Relaxed structures from a DFT study of B at the Σ5 (310)[001] symmetric tilt grain boundary in bcc Mo

They can include metastable forms and reference structures, such as a clean host or a free molecule. Learned potentials proposed many of the starting structures, and made any amorphous part.

A bicrystal and its third vector (Mo130), relaxed in r2SCAN:
130
Lattice="7.8769 4.9818 0 -7.8769 4.9818 0 0 0 26.3966" pbc="T T T"
Mo -4.726 4.447 0
Mo -1.575 4.447 0
Mo 1.575 4.447 0
Mo 4.726 4.447 0
Mo 0 9.428 0
Mo -1.993 1.502 1.193
Mo 1.157 1.502 1.193
Mo -3.569 6.483 1.193
Mo -0.418 6.483 1.193
Mo 2.733 6.483 1.193
Mo -3.471 3.498 2.112
Mo -0.321 3.498 2.112
Mo 2.83 3.498 2.112
Mo -1.896 8.48 2.112
Mo 1.255 8.48 2.112
Mo -0.333 0.488 3.113
Mo -5.06 5.47 3.113
Mo -1.909 5.47 3.113
Mo 1.242 5.47 3.113
Mo 4.393 5.47 3.113
Mo -1.9 2.497 4.116
Mo 1.251 2.497 4.116
Mo -3.476 7.479 4.116
Mo -0.325 7.479 4.116
Mo 2.826 7.479 4.116
Mo -6.628 4.482 5.101
Mo -3.477 4.482 5.101
Mo -0.327 4.482 5.101
Mo 2.824 4.482 5.101
Mo 5.975 4.482 5.101
Mo -0.327 1.491 6.095
Mo -5.053 6.473 6.095
Mo -1.902 6.473 6.095
Mo 1.248 6.473 6.095
Mo 4.399 6.473 6.095
Mo -5.053 3.491 7.103
Mo -1.902 3.491 7.103
Mo 1.248 3.491 7.103
Mo 4.399 3.491 7.103
Mo -0.327 8.472 7.103
Mo -6.628 5.481 8.097
Mo -3.477 5.481 8.097
Mo -0.327 5.481 8.097
Mo 2.824 5.481 8.097
Mo 5.975 5.481 8.097
Mo -3.476 2.484 9.082
Mo -0.325 2.484 9.082
Mo 2.826 2.484 9.082
Mo -1.9 7.466 9.082
Mo 1.251 7.466 9.082
Mo -5.06 4.494 10.085
Mo -1.909 4.494 10.085
Mo 1.242 4.494 10.085
Mo 4.393 4.494 10.085
Mo -0.333 9.475 10.085
Mo -1.896 1.483 11.086
Mo 1.255 1.483 11.086
Mo -3.471 6.465 11.086
Mo -0.321 6.465 11.086
Mo 2.83 6.465 11.086
Mo -3.569 3.48 12.005
Mo -0.418 3.48 12.005
Mo 2.733 3.48 12.005
Mo -1.993 8.462 12.005
Mo 1.157 8.462 12.005
Mo 0 0.535 13.198
Mo -4.726 5.517 13.198
Mo -1.575 5.517 13.198
Mo 1.575 5.517 13.198
Mo 4.726 5.517 13.198
Mo -2.733 3.48 14.392
Mo 0.418 3.48 14.392
Mo 3.569 3.48 14.392
Mo -1.157 8.462 14.392
Mo 1.993 8.462 14.392
Mo -1.255 1.483 15.311
Mo 1.896 1.483 15.311
Mo -2.83 6.465 15.311
Mo 0.321 6.465 15.311
Mo 3.471 6.465 15.311
Mo -4.393 4.494 16.312
Mo -1.242 4.494 16.312
Mo 1.909 4.494 16.312
Mo 5.06 4.494 16.312
Mo 0.333 9.475 16.312
Mo -2.826 2.484 17.314
Mo 0.325 2.484 17.314
Mo 3.476 2.484 17.314
Mo -1.251 7.466 17.314
Mo 1.9 7.466 17.314
Mo -5.975 5.481 18.299
Mo -2.824 5.481 18.299
Mo 0.327 5.481 18.299
Mo 3.477 5.481 18.299
Mo 6.628 5.481 18.299
Mo -4.399 3.491 19.294
Mo -1.248 3.491 19.294
Mo 1.902 3.491 19.294
Mo 5.053 3.491 19.294
Mo 0.327 8.472 19.294
Mo 0.327 1.491 20.301
Mo -4.399 6.473 20.301
Mo -1.248 6.473 20.301
Mo 1.902 6.473 20.301
Mo 5.053 6.473 20.301
Mo -5.975 4.482 21.296
Mo -2.824 4.482 21.296
Mo 0.327 4.482 21.296
Mo 3.477 4.482 21.296
Mo 6.628 4.482 21.296
Mo -1.251 2.497 22.281
Mo 1.9 2.497 22.281
Mo -2.826 7.479 22.281
Mo 0.325 7.479 22.281
Mo 3.476 7.479 22.281
Mo 0.333 0.488 23.283
Mo -4.393 5.47 23.283
Mo -1.242 5.47 23.283
Mo 1.909 5.47 23.283
Mo 5.06 5.47 23.283
Mo -2.83 3.498 24.284
Mo 0.321 3.498 24.284
Mo 3.471 3.498 24.284
Mo -1.255 8.48 24.284
Mo 1.896 8.48 24.284
Mo -1.157 1.502 25.203
Mo 1.993 1.502 25.203
Mo -2.733 6.483 25.203
Mo 0.418 6.483 25.203
Mo 3.569 6.483 25.203

A bicrystal and its third vector (Mo52), relaxed in r2SCAN:
{"group": "C222_1", "cell": {"a": 3.151, "b": 9.964, "c": 26.397}, "sites": [["Mo", "4b", 0, 0.0538, 0.25], ["Mo", "8c", 0.1017, 0.3511, 0.67], ["Mo", "8c", 0.103, 0.2494, 0.4059], ["Mo", "8c", 0.1036, 0.4498, 0.5568], ["Mo", "8c", 0.1037, 0.1496, 0.5191], ["Mo", "8c", 0.1057, 0.0489, 0.6321], ["Mo", "8c", 0.1327, 0.3494, 0.2952]]}

A bicrystal and its third vector (Mo26), relaxed in r2SCAN:
{"group": "C222_1", "cell": {"a": 3.151, "b": 9.964, "c": 26.399}, "sites": [["Mo", "4b", 0, 0.0541, 0.25], ["Mo", "8c", 0.1011, 0.3513, 0.6699], ["Mo", "8c", 0.1038, 0.2493, 0.4059], ["Mo", "8c", 0.1043, 0.45, 0.5568], ["Mo", "8c", 0.1044, 0.1497, 0.5191], ["Mo", "8c", 0.1072, 0.0491, 0.6321], ["Mo", "8c", 0.1351, 0.3493, 0.2951]]}
